Relaxed surfaces of HgCdSeS (R3m)

Miller indices refer to the conventional cell with roughly a = 4.3 Å, c = 21.1 Å. A slab's termination, or an adsorbate's site, needn't be the most stable one. Unless it was free, the lattice is the bulk crystal's, which may come from another functional.

A (11-20) slab (4 Cd, 4 Hg, 4 S and 4 Se atoms), relaxed in RPBE with the first 8 atoms held:
16
Lattice="7.5665 0 0 2.5222 7.1398 0 0 0 20.9328" pbc="T T F"
S 3.783 2.625 9.374
Cd 1.261 3.402 9.374
Se 8.828 6.133 9.374
Hg 6.305 7.134 9.374
S 7.567 2.625 11.559
Cd 5.044 3.402 11.559
Se 5.044 6.133 11.559
Hg 2.522 7.134 11.559
Se 5.219 6.244 6.978
S 7.619 2.672 7.22
Hg 0.42 0.212 7.625
Cd 5.388 3.728 7.733
Cd 1.604 3.728 13.2
Hg 4.204 0.212 13.308
S 3.836 2.672 13.712
Se 9.002 6.244 13.955

A (11-20) slab with C added as an adsorbate (1 C, 4 Cd, 4 Hg, 4 S and 4 Se atoms), relaxed in RPBE with the first 8 atoms held:
17
Lattice="7.5665 0 0 2.5222 7.1398 0 0 0 20.9328" pbc="T T F"
Se 5.219 6.244 5.728
S 7.619 2.672 5.97
Hg 0.42 0.212 6.375
Cd 5.388 3.728 6.483
S 3.783 2.625 8.124
Cd 1.261 3.402 8.124
Se 8.828 6.133 8.124
Hg 6.305 7.134 8.124
Cd 5.41 3.73 9.879
S 7.593 2.537 10.295
Se 5.099 6.258 10.443
Hg 2.418 6.704 10.522
Cd 1.301 3.559 12.304
Se 8.849 6.175 12.846
Hg 4.079 0.613 12.907
C 2.442 2.053 13.583
S 1.998 1.874 15.121

A (11-20) slab with C added as an adsorbate (1 C, 4 Cd, 4 Hg, 4 S and 4 Se atoms), relaxed in RPBE with the first 8 atoms held:
17
Lattice="7.5665 0 0 2.5222 7.1398 0 0 0 20.9328" pbc="T T F"
Se 5.219 6.244 5.728
S 7.619 2.672 5.97
Hg 0.42 0.212 6.375
Cd 5.388 3.728 6.483
S 3.783 2.625 8.124
Cd 1.261 3.402 8.124
Se 8.828 6.133 8.124
Hg 6.305 7.134 8.124
Hg 0.417 0.166 9.957
S 7.559 2.654 10.328
Cd 4.95 3.398 10.365
Se 5.193 6.121 10.438
Cd 1.523 3.742 12.241
S 3.811 2.616 12.509
Hg 4.587 0.187 12.701
C 7.982 5.39 13.333
Se 7.573 4.918 14.998

A (11-20) slab with C added as an adsorbate (1 C, 4 Cd, 4 Hg, 4 S and 4 Se atoms), relaxed in RPBE with the first 8 atoms held:
17
Lattice="7.5665 0 0 2.5222 7.1398 0 0 0 20.9328" pbc="T T F"
Se 5.219 6.244 5.728
S 7.619 2.672 5.97
Hg 0.42 0.212 6.375
Cd 5.388 3.728 6.483
S 3.783 2.625 8.124
Cd 1.261 3.402 8.124
Se 8.828 6.133 8.124
Hg 6.305 7.134 8.124
Se 4.753 5.983 10.106
S 7.627 2.619 10.298
Cd 5.164 3.297 10.402
Hg 9.313 6.679 10.702
Hg 3.2 0.518 11.643
Cd 1.316 3.437 12.288
S 3.825 2.605 12.564
C 9.323 6.998 12.85
Se 8.945 5.567 13.898

A (11-20) slab with C added as an adsorbate (1 C, 4 Cd, 4 Hg, 4 S and 4 Se atoms), relaxed in RPBE with the first 8 atoms held:
17
Lattice="7.5665 0 0 2.5222 7.1398 0 0 0 20.9328" pbc="T T F"
Se 5.219 6.244 5.728
S 7.619 2.672 5.97
Hg 0.42 0.212 6.375
Cd 5.388 3.728 6.483
S 3.783 2.625 8.124
Cd 1.261 3.402 8.124
Se 8.828 6.133 8.124
Hg 6.305 7.134 8.124
S 7.541 2.525 10.286
Cd 5.086 3.301 10.34
Se 5.25 6.017 10.639
Hg 9.578 6.87 11.144
Cd 8.724 4.194 11.779
C 5.957 6.342 12.339
S 3.539 3.57 12.587
Hg 3.352 1.25 12.699
Se 6.787 5.227 13.524

A (11-20) slab with O added as an adsorbate (4 Cd, 4 Hg, 1 O, 4 S and 4 Se atoms), relaxed in RPBE with the first 8 atoms held:
17
Lattice="7.5665 0 0 2.5222 7.1398 0 0 0 20.9328" pbc="T T F"
Se 5.219 6.244 5.728
S 7.619 2.672 5.97
Hg 0.42 0.212 6.375
Cd 5.388 3.728 6.483
S 3.783 2.625 8.124
Cd 1.261 3.402 8.124
Se 8.828 6.133 8.124
Hg 6.305 7.134 8.124
S 7.538 2.481 10.233
Cd 5.167 3.52 10.201
Se 5.037 6.206 10.337
Hg 9.93 6.834 10.529
Cd 1.262 3.501 12.139
O 4.557 3.275 12.366
Hg 3.983 0.07 12.453
Se 8.868 6.068 12.855
S 3.427 2.462 13.164

A (11-20) slab with O added as an adsorbate (4 Cd, 4 Hg, 1 O, 4 S and 4 Se atoms), relaxed in RPBE with the first 8 atoms held:
17
Lattice="7.5665 0 0 2.5222 7.1398 0 0 0 20.9328" pbc="T T F"
Se 5.219 6.244 5.728
S 7.619 2.672 5.97
Hg 0.42 0.212 6.375
Cd 5.388 3.728 6.483
S 3.783 2.625 8.124
Cd 1.261 3.402 8.124
Se 8.828 6.133 8.124
Hg 6.305 7.134 8.124
S 7.418 2.422 10.127
Cd 5.077 3.662 10.241
Hg 2.571 6.714 10.437
Se 5.244 6.331 10.496
Cd 1.455 3.1 11.831
Hg 4.727 0.846 12.535
S 3.83 3.087 12.499
Se 9.04 6.24 13.027
O 8.18 4.72 13.089

A (11-20) slab with O added as an adsorbate (4 Cd, 4 Hg, 1 O, 4 S and 4 Se atoms), relaxed in RPBE with the first 8 atoms held:
17
Lattice="7.5665 0 0 2.5222 7.1398 0 0 0 20.9328" pbc="T T F"
Se 5.219 6.244 5.728
S 7.619 2.672 5.97
Hg 0.42 0.212 6.375
Cd 5.388 3.728 6.483
S 3.783 2.625 8.124
Cd 1.261 3.402 8.124
Se 8.828 6.133 8.124
Hg 6.305 7.134 8.124
Se 4.869 6.098 10.225
S 7.522 2.638 10.292
Cd 4.938 3.31 10.431
Hg 7.31 0.025 10.525
Cd 1.6 3.669 11.96
Hg 6.624 6.542 11.998
S 3.88 2.919 12.783
Se 8.979 6.189 12.877
O 3.849 1.414 13.277

A (11-20) slab with O added as an adsorbate (4 Cd, 4 Hg, 1 O, 4 S and 4 Se atoms), relaxed in RPBE with the first 8 atoms held:
17
Lattice="7.5665 0 0 2.5222 7.1398 0 0 0 20.9328" pbc="T T F"
Se 5.219 6.244 5.728
S 7.619 2.672 5.97
Hg 0.42 0.212 6.375
Cd 5.388 3.728 6.483
S 3.783 2.625 8.124
Cd 1.261 3.402 8.124
Se 8.828 6.133 8.124
Hg 6.305 7.134 8.124
Se 4.849 6.053 10.186
S 7.625 2.529 10.315
Cd 5.163 3.35 10.391
Hg 9.658 6.889 10.629
Hg 3.434 0.409 11.909
Cd 1.644 3.63 11.97
S 3.934 2.68 12.572
Se 8.944 6.044 13.093
O 7.216 6.12 13.31

A (11-20) slab with O added as an adsorbate (4 Cd, 4 Hg, 1 O, 4 S and 4 Se atoms), relaxed in RPBE with the first 8 atoms held:
17
Lattice="7.5665 0 0 2.5222 7.1398 0 0 0 20.9328" pbc="T T F"
Se 5.219 6.244 5.728
S 7.619 2.672 5.97
Hg 0.42 0.212 6.375
Cd 5.388 3.728 6.483
S 3.783 2.625 8.124
Cd 1.261 3.402 8.124
Se 8.828 6.133 8.124
Hg 6.305 7.134 8.124
S 7.484 2.604 10.247
Hg 2.665 7.091 10.238
Cd 4.946 3.395 10.381
Se 5.161 6.122 10.367
Cd 1.368 3.515 12.11
Hg 4.08 0.195 12.449
S 3.729 2.687 12.527
O 9.923 6.787 12.58
Se 8.626 5.902 13.39

A (11-20) slab (4 Cd, 4 Hg, 4 S and 4 Se atoms), relaxed in RPBE with the first 8 atoms held:
16
Lattice="7.5665 0 0 2.5222 7.1398 0 0 0 20.9328" pbc="T T F"
Se 5.219 6.244 5.728
S 7.619 2.672 5.97
Hg 0.42 0.212 6.375
Cd 5.388 3.728 6.483
S 3.783 2.625 8.124
Cd 1.261 3.402 8.124
Se 8.828 6.133 8.124
Hg 6.305 7.134 8.124
S 7.514 2.546 10.266
Cd 5.025 3.418 10.367
Se 5.055 6.155 10.354
Hg 10.012 6.971 10.488
Cd 1.494 3.627 11.937
Hg 4.177 0.241 12.155
S 3.781 2.691 12.508
Se 8.909 6.134 12.818

A (11-20) slab with N added as an adsorbate (4 Cd, 4 Hg, 1 N, 4 S and 4 Se atoms, net moment 1 μB), relaxed in RPBE with the first 8 atoms held:
17
Lattice="7.5665 0 0 2.5222 7.1398 0 0 0 20.9328" pbc="T T F"
Se 5.219 6.244 5.728
S 7.619 2.672 5.97
Hg 0.42 0.212 6.375
Cd 5.388 3.728 6.483
S 3.783 2.625 8.124
Cd 1.261 3.402 8.124
Se 8.828 6.133 8.124
Hg 6.305 7.134 8.124
S 7.471 2.549 10.24
Cd 5.065 3.565 10.203
Hg 2.7 6.853 10.372
Se 5.277 6.23 10.461
Cd 8.717 3.949 11.828
S 3.564 3.138 12.398
Hg 4.739 0.38 13.049
Se 9.352 6.197 12.962
N 3.145 1.712 13.134

A (11-20) slab with N added as an adsorbate (4 Cd, 4 Hg, 1 N, 4 S and 4 Se atoms, net moment 1 μB), relaxed in RPBE with the first 8 atoms held:
17
Lattice="7.5665 0 0 2.5222 7.1398 0 0 0 20.9328" pbc="T T F"
Se 5.219 6.244 5.728
S 7.619 2.672 5.97
Hg 0.42 0.212 6.375
Cd 5.388 3.728 6.483
S 3.783 2.625 8.124
Cd 1.261 3.402 8.124
Se 8.828 6.133 8.124
Hg 6.305 7.134 8.124
S 7.426 2.566 10.253
Cd 4.961 3.58 10.272
Hg 2.786 6.926 10.28
Se 5.332 6.236 10.484
Cd 8.879 3.93 11.697
N 3.419 3.008 11.87
Se 9.609 6.085 12.935
Hg 5.119 0.48 13.169
S 3.446 2.235 13.287

A (11-20) slab with N added as an adsorbate (4 Cd, 4 Hg, 1 N, 4 S and 4 Se atoms, net moment 1 μB), relaxed in RPBE with the first 8 atoms held:
17
Lattice="7.5665 0 0 2.5222 7.1398 0 0 0 20.9328" pbc="T T F"
Se 5.219 6.244 5.728
S 7.619 2.672 5.97
Hg 0.42 0.212 6.375
Cd 5.388 3.728 6.483
S 3.783 2.625 8.124
Cd 1.261 3.402 8.124
Se 8.828 6.133 8.124
Hg 6.305 7.134 8.124
S 7.51 2.461 10.233
Cd 5.094 3.576 10.24
Hg 2.659 6.816 10.368
Se 5.259 6.251 10.453
Cd 1.548 3.354 11.857
S 3.946 3.093 12.55
Se 9.216 5.834 12.892
Hg 4.362 0.82 12.979
N 7.485 6.041 13.444

A (11-20) slab with N added as an adsorbate (4 Cd, 4 Hg, 1 N, 4 S and 4 Se atoms, net moment 1 μB), relaxed in RPBE with the first 8 atoms held:
17
Lattice="7.5665 0 0 2.5222 7.1398 0 0 0 20.9328" pbc="T T F"
Se 5.219 6.244 5.728
S 7.619 2.672 5.97
Hg 0.42 0.212 6.375
Cd 5.388 3.728 6.483
S 3.783 2.625 8.124
Cd 1.261 3.402 8.124
Se 8.828 6.133 8.124
Hg 6.305 7.134 8.124
S 7.365 2.497 10.186
Se 4.596 6.156 10.201
Cd 4.871 3.493 10.325
N 8.06 2.254 11.672
Hg 3.392 0.429 11.779
Cd 1.899 3.825 12.621
Hg 7.104 0.612 12.651
S 4.118 2.587 12.662
Se 8.329 5.895 13.658

A (11-20) slab with CO added as an adsorbate (1 C, 4 Cd, 4 Hg, 1 O, 4 S and 4 Se atoms), relaxed in RPBE with the first 8 atoms held:
18
Lattice="7.5665 0 0 2.5222 7.1398 0 0 0 20.9328" pbc="T T F"
Se 5.219 6.244 5.728
S 7.619 2.672 5.97
Hg 0.42 0.212 6.375
Cd 5.388 3.728 6.483
S 3.783 2.625 8.124
Cd 1.261 3.402 8.124
Se 8.828 6.133 8.124
Hg 6.305 7.134 8.124
S 7.519 2.563 10.267
Se 5.033 6.144 10.337
Cd 5.022 3.404 10.367
Hg 9.99 7 10.482
Cd 1.467 3.599 12.016
Hg 4.137 0.219 12.113
S 3.789 2.679 12.511
Se 8.897 6.151 12.802
C 7.723 2.614 14.579
O 7.345 2.429 15.636

A (11-20) slab with H added as an adsorbate (4 Cd, 1 H, 4 Hg, 4 S and 4 Se atoms, net moment 0.8 μB), relaxed in RPBE with the first 8 atoms held:
17
Lattice="7.5665 0 0 2.5222 7.1398 0 0 0 20.9328" pbc="T T F"
Se 5.219 6.244 5.728
S 7.619 2.672 5.97
Hg 0.42 0.212 6.375
Cd 5.388 3.728 6.483
S 3.783 2.625 8.124
Cd 1.261 3.402 8.124
Se 8.828 6.133 8.124
Hg 6.305 7.134 8.124
Cd 5.087 3.499 10.219
S 7.571 2.726 10.355
Se 4.937 6.229 10.377
Hg 9.671 7.069 10.74
Cd 1.426 3.778 12.167
Hg 6.681 6.275 12.197
S 3.694 2.552 12.29
H 4.256 3.321 13.253
Se 8.554 5.786 13.762

A (11-20) slab with H added as an adsorbate (4 Cd, 1 H, 4 Hg, 4 S and 4 Se atoms), relaxed in RPBE with the first 8 atoms held:
17
Lattice="7.5665 0 0 2.5222 7.1398 0 0 0 20.9328" pbc="T T F"
Se 5.219 6.244 5.728
S 7.619 2.672 5.97
Hg 0.42 0.212 6.375
Cd 5.388 3.728 6.483
S 3.783 2.625 8.124
Cd 1.261 3.402 8.124
Se 8.828 6.133 8.124
Hg 6.305 7.134 8.124
Se 4.852 6.077 10.171
S 7.428 2.523 10.268
Cd 4.92 3.314 10.427
Hg 9.646 6.969 10.583
H 5.646 6.415 11.376
Cd 1.349 3.58 11.969
S 3.722 3.046 12.682
Se 9.122 6.027 13.005
Hg 4.833 0.86 13.277

A (11-20) slab with H added as an adsorbate (4 Cd, 1 H, 4 Hg, 4 S and 4 Se atoms), relaxed in RPBE with the first 8 atoms held:
17
Lattice="7.5665 0 0 2.5222 7.1398 0 0 0 20.9328" pbc="T T F"
Se 5.219 6.244 5.728
S 7.619 2.672 5.97
Hg 0.42 0.212 6.375
Cd 5.388 3.728 6.483
S 3.783 2.625 8.124
Cd 1.261 3.402 8.124
Se 8.828 6.133 8.124
Hg 6.305 7.134 8.124
S 7.607 2.678 10.331
Cd 5.063 3.457 10.329
Se 5.082 6.186 10.429
Hg 9.988 7.095 10.466
Hg 4.477 0.077 12.102
Cd 1.669 3.365 12.141
S 4.025 2.589 12.531
Se 8.039 5.209 13.767
H 9.293 5.925 14.095

A (11-20) slab with H added as an adsorbate (4 Cd, 1 H, 4 Hg, 4 S and 4 Se atoms), relaxed in RPBE with the first 8 atoms held:
17
Lattice="7.5665 0 0 2.5222 7.1398 0 0 0 20.9328" pbc="T T F"
Se 5.219 6.244 5.728
S 7.619 2.672 5.97
Hg 0.42 0.212 6.375
Cd 5.388 3.728 6.483
S 3.783 2.625 8.124
Cd 1.261 3.402 8.124
Se 8.828 6.133 8.124
Hg 6.305 7.134 8.124
Cd 4.801 3.385 10.435
Se 5.028 6.11 10.381
H 7.721 1.556 10.46
S 7.583 2.911 10.464
Hg 2.228 6.263 10.775
Hg 6.648 6.935 12.298
Cd 1.681 3.526 12.489
S 3.898 2.41 12.608
Se 8.762 5.918 13.452
